Relaxed structures from a DFT study of an adlayer of cod on Rh(111)

They can include metastable forms and reference structures, such as a clean host or a free molecule. Learned potentials proposed many of the starting structures, and made any amorphous part.

A slab (C56H84Rh100), relaxed in rev-vdW-DF2 with the first 50 atoms held:
240
Lattice="13.4753 0 0 -6.7377 11.67 0 0 0 27.5" pbc="T T F"
Rh 0 1.556 6
Rh 2.695 1.556 6
Rh 5.39 1.556 6
Rh 8.085 1.556 6
Rh 10.78 1.556 6
Rh -1.347 3.89 6
Rh 1.348 3.89 6
Rh 4.043 3.89 6
Rh 6.738 3.89 6
Rh 9.433 3.89 6
Rh -2.695 6.224 6
Rh 0 6.224 6
Rh 2.695 6.224 6
Rh 5.39 6.224 6
Rh 8.085 6.224 6
Rh -4.043 8.558 6
Rh -1.347 8.558 6
Rh 1.348 8.558 6
Rh 4.043 8.558 6
Rh 6.738 8.558 6
Rh -5.39 10.892 6
Rh -2.695 10.892 6
Rh 0 10.892 6
Rh 2.695 10.892 6
Rh 5.39 10.892 6
Rh 1.348 0.778 8.2
Rh 4.043 0.778 8.2
Rh 6.738 0.778 8.2
Rh 9.433 0.778 8.2
Rh 12.128 0.778 8.2
Rh 0 3.112 8.2
Rh 2.695 3.112 8.2
Rh 5.39 3.112 8.2
Rh 8.085 3.112 8.2
Rh 10.78 3.112 8.2
Rh -1.347 5.446 8.2
Rh 1.348 5.446 8.2
Rh 4.043 5.446 8.2
Rh 6.738 5.446 8.2
Rh 9.433 5.446 8.2
Rh -2.695 7.78 8.2
Rh 0 7.78 8.2
Rh 2.695 7.78 8.2
Rh 5.39 7.78 8.2
Rh 8.085 7.78 8.2
Rh -4.043 10.114 8.2
Rh -1.347 10.114 8.2
Rh 1.348 10.114 8.2
Rh 4.043 10.114 8.2
Rh 6.738 10.114 8.2
Rh -0.005 4.676 10.346
Rh 2.699 4.667 10.347
Rh 4.048 11.662 10.348
Rh 0.012 0.013 10.37
Rh 2.707 0.006 10.382
Rh 5.399 0.015 10.388
Rh -1.333 2.332 10.375
Rh 1.349 2.334 10.356
Rh 4.071 2.321 10.387
Rh 6.723 2.328 10.401
Rh 9.429 2.331 10.36
Rh -2.698 4.686 10.38
Rh 5.396 4.676 10.363
Rh 8.074 4.666 10.356
Rh -4.028 6.997 10.377
Rh -1.369 7.01 10.423
Rh 1.343 7.013 10.366
Rh 4.057 7.005 10.362
Rh 6.744 7.006 10.374
Rh -5.367 9.336 10.367
Rh -2.666 9.336 10.38
Rh 0.001 9.335 10.387
Rh 2.691 9.335 10.386
Rh 5.406 9.336 10.35
Rh 1.36 11.66 10.371
Rh 10.797 1.53 12.523
Rh 2.717 1.552 12.545
Rh 8.047 1.569 12.512
Rh -1.364 3.908 12.494
Rh 1.346 3.858 12.534
Rh 4.069 3.896 12.486
Rh 9.41 3.886 12.491
Rh 0.001 6.2 12.516
Rh 2.706 6.226 12.495
Rh 8.1 6.229 12.501
Rh -3.983 8.54 12.514
Rh 4.049 8.565 12.509
Rh -2.659 10.889 12.524
Rh 0.004 10.909 12.532
Rh 5.397 10.896 12.485
Rh 6.697 3.932 12.62
Rh 1.336 8.554 12.624
Rh 6.748 8.595 12.58
Rh -5.363 10.874 12.561
Rh 2.724 10.894 12.638
Rh 0.008 1.553 12.708
Rh 5.396 6.269 12.665
Rh -1.3 8.558 12.848
Rh -2.769 6.188 12.996
Rh 5.403 1.513 13.141
H 2.465 2.071 14.354
C 1.667 2.889 14.366
C 10.741 1.024 14.541
H 2.047 5 14.542
H 8.743 0.473 14.555
C 6.219 4.565 14.605
C 7.103 9.147 14.575
C -5.605 10.395 14.572
C 2.985 11.648 14.601
C 0.39 2.251 14.746
C 5.826 5.972 14.719
C 0.954 8.652 14.702
H 11.742 0.673 14.811
H -0.426 2.976 14.76
H 11.002 3.087 14.775
H 5.352 3.926 14.825
H 7.722 8.272 14.805
H -6.26 11.226 14.835
H 9.342 2.566 14.906
C -0.481 8.362 14.858
H -3.585 9.747 14.883
H 1.143 9.718 14.854
H 7.768 3.164 14.983
H 3.375 3.985 15.044
H 8.271 4.825 14.982
C -2.571 5.439 14.967
H 6.683 6.617 14.956
H -0.62 7.291 15.032
H 2.898 7.836 14.962
H 5.083 8.577 15.034
C 2.283 4.074 15.115
H 10.174 4.641 15.127
H -0.388 5.457 15.051
H -2.055 11.554 15.125
C 4.749 0.972 15.175
C 6.049 1.525 15.219
C 10.363 2.312 15.217
H 3.732 5.9 15.158
C -3.178 6.707 15.169
H -2.532 7.57 15.211
C 7.474 4.159 15.333
H 1.588 6.719 15.305
H 5.46 10.264 15.295
H -3.912 11.42 15.305
C 5.859 9.248 15.421
C -4.328 10.418 15.361
H 5.996 2.563 15.517
C 1.92 7.756 15.46
H 3.45 9.724 15.452
H 0.59 11.515 15.51
C -1.262 5.1 15.627
H -1.114 10.246 15.626
H -1.165 4.016 15.673
C 4.656 6.2 15.657
C 3.055 10.69 15.777
H 2.749 1.496 15.914
H 4.548 7.262 15.866
H 12.986 0.712 15.975
C 7.139 0.826 15.967
C 0.354 1.411 16.029
H 8.07 1.4 15.959
H 8.388 7.43 15.978
C -1.133 9.199 15.952
H 1.231 0.767 16.109
H -2.191 8.953 16.081
H 2.03 10.499 16.103
C 3.799 1.597 16.172
H 4.004 2.671 16.236
C 9.198 6.736 16.207
H 8.738 5.76 16.278
H 0.69 4.33 16.43
C 1.772 4.385 16.529
C 10.544 2.465 16.738
H 2.008 5.439 16.718
H 4.743 4.372 16.83
H -4.727 8.889 16.757
C -4.494 9.946 16.825
H 4.806 11.548 16.761
H 11.596 2.256 16.918
H 10.415 3.535 16.945
C 7.407 4.049 16.88
H -1.331 6.756 16.931
C 6.118 8.945 16.927
C 4.735 5.46 17.01
C -1.192 5.677 17.044
C 2.18 7.984 16.992
H 6.781 8.066 16.983
C 3.833 11.123 17.044
H 6.668 3.263 17.097
H 8.374 3.639 17.195
H 3.159 7.543 17.216
H 2.302 9.056 17.175
H 0.452 9.835 17.247
H -0.447 3.024 17.278
H -3.52 10.02 17.33
C 6.757 0.528 17.434
C 0.176 2.132 17.416
H -0.177 5.552 17.427
H 5.172 8.61 17.379
C -0.45 9.222 17.365
H -0.761 11.447 17.371
H -2.472 11.618 17.512
C 3.956 0.998 17.599
H 3.811 5.678 17.561
H -2.96 7.817 17.609
H 4.05 10.203 17.599
C 2.14 3.603 17.744
C -3.749 7.051 17.652
C -5.548 10.538 17.702
C 9.805 1.708 17.797
C 7.079 5.199 17.787
C 6.676 10.066 17.765
H 7.627 0.049 17.893
C 5.894 5.806 17.878
C 9.873 0.387 17.976
C 1.189 7.477 17.993
H -1.137 9.79 18.013
H 2.969 0.982 18.061
H -0.402 1.446 18.056
C -2.124 5.203 18.11
C -0.022 8.022 18.143
C 1.383 2.588 18.169
H 8.896 7.507 18.213
H 3.005 3.916 18.33
C 6.234 1.574 18.36
C -3.244 5.862 18.423
H -5.27 11.354 18.373
C 4.912 1.746 18.476
H 9.265 2.306 18.539
H 7.852 5.494 18.494
H 5.996 10.529 18.486
H 1.481 6.636 18.631
H 5.755 6.589 18.63
H -1.817 4.347 18.72
H -0.707 7.622 18.897
H 2.655 11.614 18.855
H 6.925 2.132 18.997
H 1.616 2.091 19.116
H 4.507 2.468 19.192
H 9.649 5.526 19.286

A slab (C64H96Rh100), relaxed in rev-vdW-DF2 with the first 50 atoms held:
260
Lattice="13.4753 0 0 -6.7377 11.67 0 0 0 27.5" pbc="T T F"
Rh 0 1.556 6
Rh 2.695 1.556 6
Rh 5.39 1.556 6
Rh 8.085 1.556 6
Rh 10.78 1.556 6
Rh -1.347 3.89 6
Rh 1.348 3.89 6
Rh 4.043 3.89 6
Rh 6.738 3.89 6
Rh 9.433 3.89 6
Rh -2.695 6.224 6
Rh 0 6.224 6
Rh 2.695 6.224 6
Rh 5.39 6.224 6
Rh 8.085 6.224 6
Rh -4.043 8.558 6
Rh -1.347 8.558 6
Rh 1.348 8.558 6
Rh 4.043 8.558 6
Rh 6.738 8.558 6
Rh -5.39 10.892 6
Rh -2.695 10.892 6
Rh 0 10.892 6
Rh 2.695 10.892 6
Rh 5.39 10.892 6
Rh 1.348 0.778 8.2
Rh 4.043 0.778 8.2
Rh 6.738 0.778 8.2
Rh 9.433 0.778 8.2
Rh 12.128 0.778 8.2
Rh 0 3.112 8.2
Rh 2.695 3.112 8.2
Rh 5.39 3.112 8.2
Rh 8.085 3.112 8.2
Rh 10.78 3.112 8.2
Rh -1.347 5.446 8.2
Rh 1.348 5.446 8.2
Rh 4.043 5.446 8.2
Rh 6.738 5.446 8.2
Rh 9.433 5.446 8.2
Rh -2.695 7.78 8.2
Rh 0 7.78 8.2
Rh 2.695 7.78 8.2
Rh 5.39 7.78 8.2
Rh 8.085 7.78 8.2
Rh -4.043 10.114 8.2
Rh -1.347 10.114 8.2
Rh 1.348 10.114 8.2
Rh 4.043 10.114 8.2
Rh 6.738 10.114 8.2
Rh -0.009 4.656 10.336
Rh 2.706 4.657 10.336
Rh -1.368 7.001 10.342
Rh 1.355 6.997 10.313
Rh -2.726 9.339 10.34
Rh 2.686 0.014 10.368
Rh 5.401 0.007 10.377
Rh 8.081 0.032 10.405
Rh 1.357 2.323 10.351
Rh 4.064 2.326 10.375
Rh 6.75 2.312 10.387
Rh 9.414 2.335 10.397
Rh 12.104 2.346 10.37
Rh 5.415 4.657 10.368
Rh 8.091 4.667 10.391
Rh 10.77 4.675 10.392
Rh 4.069 7.015 10.355
Rh 6.744 7.014 10.418
Rh 9.407 6.977 10.389
Rh 5.4 9.336 10.416
Rh 8.061 9.331 10.376
Rh -0.004 9.351 10.397
Rh 2.697 9.359 10.365
Rh 4.04 11.668 10.388
Rh 6.713 11.668 10.354
Rh -0.004 6.203 12.45
Rh -0.018 1.578 12.488
Rh 10.754 1.554 12.55
Rh 6.772 3.76 12.528
Rh 1.353 3.911 12.474
Rh 4.076 3.901 12.486
Rh 9.459 3.872 12.537
Rh 2.692 6.248 12.495
Rh 5.405 6.249 12.517
Rh -4.106 8.51 12.521
Rh 1.318 8.549 12.489
Rh -1.346 8.558 12.485
Rh -5.409 10.925 12.487
Rh -2.738 10.912 12.47
Rh -1.281 3.891 12.621
Rh 3.997 8.602 12.6
Rh -0.023 10.896 12.646
Rh 2.67 10.954 12.553
Rh 2.733 1.659 12.665
Rh -2.664 6.28 12.668
Rh 5.414 10.909 12.679
Rh 5.381 1.489 12.816
Rh 8.068 6.139 12.826
Rh 6.713 8.635 12.892
Rh 8.245 1.624 13.508
C 2.272 7.278 14.242
H 1.355 8.006 14.227
H 4.723 5.89 14.324
H -1.631 8.493 14.287
C -2.374 7.615 14.423
H 3.678 4.061 14.498
C -3.711 8.219 14.54
H -3.283 10.31 14.512
H -6.159 11.044 14.527
C 2.725 2.222 14.642
C 6.936 6.257 14.642
C 3.45 8.088 14.575
H -1.703 10.34 14.626
C 6.255 10.729 14.637
C -0.776 10.913 14.625
H 1.032 1.095 14.723
H 1.001 3.54 14.744
C -1.022 4.099 14.717
H 7.801 4.354 14.673
H -0.891 5.175 14.705
H 0.961 5.682 14.74
C 5.581 0.656 14.823
H 10.893 2.67 14.844
H 4.302 7.475 14.806
H 6.395 1.381 14.86
H 10.348 4.342 14.891
C 8.03 5.397 14.909
H -4.885 9.895 14.934
H 2.459 0.187 14.951
C 5.592 5.696 15.024
H 7.049 7.272 15.002
H 9.035 7.528 14.959
H 1.18 10.434 15.048
H 5.645 4.604 15.057
H 5.301 8.881 15.135
C 6.281 9.318 15.058
C -3.862 9.587 15.121
H 11.281 0.162 15.176
C 3.298 3.291 15.213
C 1.786 6.233 15.216
H 0.078 9.09 15.159
C 1.98 1.111 15.286
H 12.728 1.054 15.289
C 11.137 3.67 15.265
H -0.681 6.759 15.286
H 3.778 10.059 15.314
H -0.095 2.367 15.408
C 0.124 3.432 15.405
H 2.569 5.492 15.37
C 12.314 0.075 15.537
H 2.171 9.454 15.47
C 0.221 10.133 15.476
C 8.143 2.497 15.598
H 9.036 3.105 15.553
C -1.717 6.91 15.602
C 3.199 9.17 15.598
C 8.424 1.118 15.672
H 7.554 0.493 15.793
H -2.138 5.92 15.766
H 3.886 0.101 15.976
C 4.706 0.79 16.042
H 4.279 1.774 16.079
H 9.702 6.143 16.079
C 8.812 5.526 16.199
H 7.862 8.334 16.178
H 10.4 1.309 16.301
H 6.119 2.588 16.299
H 5.539 7.39 16.302
H 0.916 7.849 16.291
H 3.058 11.332 16.342
H 6.95 4.115 16.385
H 4.106 6.433 16.41
C 5.191 6.357 16.364
C 7.122 9.12 16.357
C 7.082 3.047 16.526
H 4.825 3.759 16.533
H 9.165 4.537 16.471
C 1.266 6.844 16.531
H -5.758 10.023 16.457
H -2.353 9.979 16.536
C 9.543 0.698 16.555
C 3.733 3.746 16.606
H 3.473 4.806 16.643
C -3.433 9.812 16.578
H -1.22 8.631 16.732
H -5.617 11.6 16.728
C 1.539 0.937 16.75
H 1.619 3.177 16.806
C 11.117 3.485 16.784
C 0.726 3.788 16.796
H 1.109 4.796 16.772
H 0.372 6.292 16.81
H 0.654 1.554 16.918
H -3.864 10.755 16.913
H 11.808 2.663 17.003
H 10.132 3.1 17.034
C -1.628 7.64 16.951
C 0.479 10.12 17.037
C 3.479 8.96 17.103
C 5.412 11.594 17.094
H 6.511 0.686 17.156
H 4.555 9.028 17.216
H 1.119 9.254 17.206
H 4.623 10.86 17.21
H 1.128 10.968 17.233
H 8.109 7.191 17.276
C 5.452 0.617 17.389
H 11.696 0.879 17.37
C 8.162 6.124 17.467
H -0.875 7.121 17.548
H 3.111 9.865 17.619
C -2.093 4.589 17.74
C 5.642 5.812 17.679
C 2.132 6.889 17.742
C -3.648 8.831 17.668
C -2.8 7.821 17.842
C 6.641 8.9 17.842
H -2.874 5.32 17.919
C 2.352 0.984 18.007
H 5.205 1.493 17.994
C 3.046 7.829 17.978
H 5.705 8.36 17.991
C 9.325 0.78 18.126
C 7.297 2.824 18.07
C 3.447 3.311 18.077
C 6.89 5.711 18.135
C -0.552 10.097 18.126
C 0.092 3.61 18.19
H 8.941 6.04 18.234
H 7.078 1.786 18.305
H -0.294 2.585 18.334
H 7.35 8.204 18.299
C -1.42 11.099 18.271
C 6.322 11.337 18.262
H 8.322 0.418 18.396
H 4.836 5.565 18.374
H -4.413 9.039 18.415
H 2.708 4.018 18.494
C -0.977 4.613 18.469
H 1.96 6.123 18.508
H 2.221 0.094 18.631
H 10.023 0.055 18.57
C 3.078 1.952 18.563
H 6.503 3.407 18.552
H 4.374 3.581 18.61
H -2.879 7.186 18.728
C 6.716 10.135 18.679
C 9.52 2.104 18.806
C 8.6 3.075 18.752
H -0.557 9.245 18.81
H -0.213 0.526 18.91
H 0.9 3.709 18.93
H 3.583 7.801 18.935
H -2.179 11.083 19.057
H 8.796 4.031 19.245
H -0.816 5.376 19.239
H 7.005 5.385 19.174
H 10.468 2.283 19.324
H 3.462 1.742 19.569
H 7.215 10.048 19.651

A slab (C64H96Rh100), relaxed in rev-vdW-DF2 with the first 50 atoms held:
260
Lattice="13.4753 0 0 -6.7377 11.67 0 0 0 27.5" pbc="T T F"
Rh 0 1.556 6
Rh 2.695 1.556 6
Rh 5.39 1.556 6
Rh 8.085 1.556 6
Rh 10.78 1.556 6
Rh -1.347 3.89 6
Rh 1.348 3.89 6
Rh 4.043 3.89 6
Rh 6.738 3.89 6
Rh 9.433 3.89 6
Rh -2.695 6.224 6
Rh 0 6.224 6
Rh 2.695 6.224 6
Rh 5.39 6.224 6
Rh 8.085 6.224 6
Rh -4.043 8.558 6
Rh -1.347 8.558 6
Rh 1.348 8.558 6
Rh 4.043 8.558 6
Rh 6.738 8.558 6
Rh -5.39 10.892 6
Rh -2.695 10.892 6
Rh 0 10.892 6
Rh 2.695 10.892 6
Rh 5.39 10.892 6
Rh 1.348 0.778 8.2
Rh 4.043 0.778 8.2
Rh 6.738 0.778 8.2
Rh 9.433 0.778 8.2
Rh 12.128 0.778 8.2
Rh 0 3.112 8.2
Rh 2.695 3.112 8.2
Rh 5.39 3.112 8.2
Rh 8.085 3.112 8.2
Rh 10.78 3.112 8.2
Rh -1.347 5.446 8.2
Rh 1.348 5.446 8.2
Rh 4.043 5.446 8.2
Rh 6.738 5.446 8.2
Rh 9.433 5.446 8.2
Rh -2.695 7.78 8.2
Rh 0 7.78 8.2
Rh 2.695 7.78 8.2
Rh 5.39 7.78 8.2
Rh 8.085 7.78 8.2
Rh -4.043 10.114 8.2
Rh -1.347 10.114 8.2
Rh 1.348 10.114 8.2
Rh 4.043 10.114 8.2
Rh 6.738 10.114 8.2
Rh -0.001 0.002 10.328
Rh 1.35 2.34 10.326
Rh -5.379 9.324 10.327
Rh 5.378 9.317 10.348
Rh -4.021 11.657 10.339
Rh 5.425 0.015 10.4
Rh 8.077 0.016 10.42
Rh 4.051 2.326 10.379
Rh 6.755 2.315 10.396
Rh 9.41 2.322 10.377
Rh 12.107 2.35 10.377
Rh 10.787 4.649 10.386
Rh -0.023 4.667 10.367
Rh 2.691 4.705 10.364
Rh 5.39 4.657 10.359
Rh 8.088 4.666 10.39
Rh -1.354 7.02 10.374
Rh 1.345 7.027 10.376
Rh 4.035 7.015 10.405
Rh 6.746 6.988 10.361
Rh 9.42 6.972 10.364
Rh -2.662 9.336 10.365
Rh 2.689 9.34 10.411
Rh 4.026 11.664 10.36
Rh -0.007 9.353 10.47
Rh -5.367 10.876 12.445
Rh 2.655 1.526 12.534
Rh 10.768 1.538 12.518
Rh -0.031 1.556 12.467
Rh 6.786 3.825 12.529
Rh 9.427 3.831 12.541
Rh 1.306 3.913 12.452
Rh 4.051 3.906 12.47
Rh -2.717 6.163 12.496
Rh -0.052 6.217 12.497
Rh -4.051 8.494 12.49
Rh 6.757 8.518 12.457
Rh -2.67 10.889 12.504
Rh 2.685 10.938 12.549
Rh 5.46 10.886 12.487
Rh 5.433 6.16 12.554
Rh 1.367 8.624 12.64
Rh 5.435 1.626 12.726
Rh 2.628 6.304 12.656
Rh 4.098 8.614 12.7
Rh -1.426 8.508 12.792
Rh -1.367 3.848 12.947
Rh 8.056 6.118 12.873
Rh 0.031 11.003 12.86
Rh 8.464 1.567 13.659
H -1.914 11.197 14.249
C 2.062 2.309 14.419
H 2.541 4.41 14.39
H 3.815 1.219 14.541
H -3.882 6.928 14.544
C -3.748 8.01 14.474
H 6.653 9.697 14.54
C 5.775 10.348 14.452
C 2.744 1.084 14.589
H 0.989 2.316 14.563
H 3.878 3.292 14.591
C 5.938 6.079 14.572
H 5.898 7.162 14.65
H 0.264 8.188 14.616
C 4.558 9.549 14.609
H -5.021 9.667 14.622
H -0.049 6.264 14.7
C 1.937 6.866 14.657
C 1.359 8.219 14.711
H 3.668 10.195 14.671
C -0.889 11.522 14.707
H -0.01 0.486 14.847
H 6.8 1.815 14.831
C -2.39 8.475 14.777
C 5.817 1.304 14.933
H 11.29 2.305 14.946
C 2.829 3.479 14.901
H 7.378 4.524 14.901
H 1.004 4.892 14.854
H 3.936 5.456 14.894
C 7.284 5.623 14.947
H -2.422 9.557 14.903
C -1.408 3.07 15.012
C -1.82 4.426 14.951
H 7.684 8.159 15.022
H 11.776 0.496 15.134
H 9.512 4.374 15.187
C 0.896 5.927 15.186
H 2.877 6.809 15.206
C -4.866 8.721 15.162
H -1.023 5.082 15.269
H -3.693 10.862 15.315
C 5.929 11.561 15.311
H 5.19 4.36 15.438
C 4.889 5.408 15.41
H -3.241 5.93 15.354
H -5.369 11.329 15.411
C 2.381 0.025 15.545
H 4.17 7.681 15.541
C 10.395 4.887 15.582
H 1.409 10.114 15.622
H 7.978 0.231 15.705
C 8.889 0.803 15.702
C 8.816 2.22 15.707
H 9.827 2.627 15.72
H 5.802 8.304 15.734
C 4.744 8.576 15.754
C 1.782 9.111 15.839
H 2.848 9.193 15.825
H -0.57 9.701 15.812
H 0.138 1.852 15.934
H -1.857 6.716 15.889
H -0.651 7.939 15.887
H 4.021 1.784 16.012
H 5.228 2.997 15.995
H 0.412 3.555 15.995
C -1.728 7.792 15.975
C -0.881 10.721 16.007
C -0.366 2.799 16.064
C 5.078 1.931 16.168
H 3.643 10.997 16.209
H -1.935 10.669 16.319
H 10.814 1.002 16.438
C 2.795 3.742 16.422
C 7.648 6.22 16.36
H 8.713 6.469 16.377
H 7.158 7.193 16.396
H 6.92 2.978 16.462
C 10.005 0.285 16.557
H 8.266 4.029 16.61
H 2.432 4.757 16.556
C -4.601 9.15 16.607
H -3.665 9.711 16.572
C 7.981 2.99 16.692
C 0.629 5.924 16.719
H 3.831 3.811 16.761
C 4.714 5.984 16.836
H -5.41 9.851 16.813
H 3.701 6.383 16.913
H -0.266 6.507 16.917
H 5.385 6.827 16.946
C 6.208 11.509 16.867
C 2.613 0.368 17.046
H 0.335 0.486 17.013
H 6.834 0.676 16.972
H 0.322 4.915 16.957
C 10.428 4.742 17.13
H 3.686 0.309 17.241
C 4.482 8.951 17.237
C -0.122 11.307 17.194
H 12.137 0.403 17.334
H 10.111 3.715 17.335
C 1.397 8.773 17.322
H 3.758 9.754 17.32
H 0.835 10.825 17.294
H 11.491 2.39 17.428
H 0.307 8.791 17.427
C -0.955 2.757 17.505
C 2.122 2.9 17.457
H 9.658 5.415 17.498
C -2.008 8.191 17.466
H -1.881 9.278 17.57
H -4.512 11.199 17.628
C 2.07 1.588 17.722
H 3.999 8.094 17.701
C 5.165 1.909 17.765
C 7.422 5.664 17.847
C 1.597 6.317 17.782
C -4.464 8.297 17.802
C 6.425 10.378 17.835
H 1.761 9.622 17.911
H 4.287 2.501 18.034
C 4.966 5.16 18.045
H -1.176 7.757 18.044
C 9.792 0.178 18.123
H -0.398 2.01 18.075
H 5.986 2.551 18.071
C -1.897 4.959 18.059
H 8.247 5.013 18.139
C 1.903 7.58 18.067
C 5.673 9.299 18.052
C 8.117 2.534 18.186
H 1.66 3.519 18.235
C -3.271 7.856 18.2
H 7.686 1.533 18.282
C -0.994 4.011 18.302
H 1.976 5.535 18.447
H 8.134 8.174 18.436
H 2.022 11.572 18.372
C 6.213 5.068 18.49
H 7.618 6.562 18.451
H 7.238 10.564 18.549
H 3.684 11.022 18.478
C -0.863 11.308 18.483
H 4.138 4.746 18.627
C 5.154 0.738 18.706
H 1.587 1.351 18.68
H -1.876 5.868 18.657
H 7.457 3.19 18.762
C 10.158 1.384 18.936
C 9.416 2.494 18.923
H 5.919 8.644 18.896
H 2.509 7.779 18.956
H -0.244 4.164 19.085
H -3.183 7.326 19.154
H -0.83 10.467 19.182
H 11.067 1.337 19.543
H 9.717 3.356 19.525
H 6.407 4.595 19.46
H 4.551 0.856 19.613
